Relaxed structures from a DFT study of the reaction NH3* → NH2* + H* on Mo(110) precovered with 12.5 NH per nm²

They can include metastable forms and reference structures, such as a clean host or a free molecule. Learned potentials proposed many of the starting structures, and made any amorphous part.

A slab (H14Mo64N14), relaxed in rev-vdW-DF2 with the first 32 atoms held:
92
Lattice="10.9074 0 0 -3.6358 10.2836 0 0 0 22.5" pbc="T T F"
Mo 0 0 6
Mo 2.727 0 6
Mo 5.454 0 6
Mo 8.181 0 6
Mo -0.909 2.571 6
Mo 1.818 2.571 6
Mo 4.545 2.571 6
Mo 7.272 2.571 6
Mo -1.818 5.142 6
Mo 0.909 5.142 6
Mo 3.636 5.142 6
Mo 6.363 5.142 6
Mo -2.727 7.713 6
Mo 0 7.713 6
Mo 2.727 7.713 6
Mo 5.454 7.713 6
Mo 0.909 1.285 8.226
Mo 3.636 1.285 8.226
Mo 6.363 1.285 8.226
Mo 9.089 1.285 8.226
Mo 0 3.856 8.226
Mo 2.727 3.856 8.226
Mo 5.454 3.856 8.226
Mo 8.181 3.856 8.226
Mo -0.909 6.427 8.226
Mo 1.818 6.427 8.226
Mo 4.545 6.427 8.226
Mo 7.272 6.427 8.226
Mo -1.818 8.998 8.226
Mo 0.909 8.998 8.226
Mo 3.636 8.998 8.226
Mo 6.363 8.998 8.226
Mo -0.882 2.502 10.435
Mo -1.79 5.078 10.446
Mo 0.934 5.129 10.443
Mo 6.374 5.136 10.444
Mo -2.701 7.64 10.439
Mo 0.029 7.673 10.432
Mo 2.708 7.764 10.442
Mo 7.296 10.202 10.425
Mo 5.432 0.047 10.478
Mo 1.866 2.552 10.491
Mo 4.521 2.6 10.537
Mo 7.278 2.578 10.454
Mo 3.632 5.172 10.466
Mo 5.45 7.696 10.482
Mo -0.86 10.239 10.474
Mo 4.547 10.278 10.481
Mo 1.017 0.884 12.63
Mo 0.097 3.489 12.649
Mo -0.772 6.037 12.67
Mo 7.372 6.31 12.748
Mo 4.566 6.617 12.699
Mo 1.763 6.858 12.714
Mo -1.662 8.577 12.653
Mo 6.498 8.897 12.748
Mo 3.698 9.164 12.709
Mo 9.217 1.187 12.759
Mo 6.436 1.433 12.761
Mo 8.27 3.741 12.758
Mo 5.485 4.028 12.773
Mo 2.634 4.274 12.769
Mo 0.883 9.48 12.8
Mo 3.568 1.771 12.965
N 1.66 2.556 13.718
N 0.916 5.176 13.75
N 0.046 7.743 13.738
N -1.038 10.28 13.704
N 10.525 0.223 14.003
N 7.716 0.45 13.99
N 9.605 2.805 14.006
N 6.786 3.063 14.014
N 8.702 5.376 13.994
N 5.836 5.667 13.984
N 7.803 7.937 13.99
N 4.944 8.191 13.972
N 5.007 0.786 14.08
N 4.025 3.475 14.093
H 1.643 2.604 14.748
H -1.019 10.236 14.735
H 0.852 5.199 14.779
H -0.004 7.7 14.768
H 10.566 0.209 15.029
H 7.775 0.401 15.014
H 9.626 2.791 15.033
H 6.81 3.028 15.04
H 8.705 5.339 15.021
H 5.855 5.682 15.011
H 7.824 7.9 15.017
H 5.024 8.188 14.995
H 5.178 0.808 15.094
H 4.132 3.508 15.116
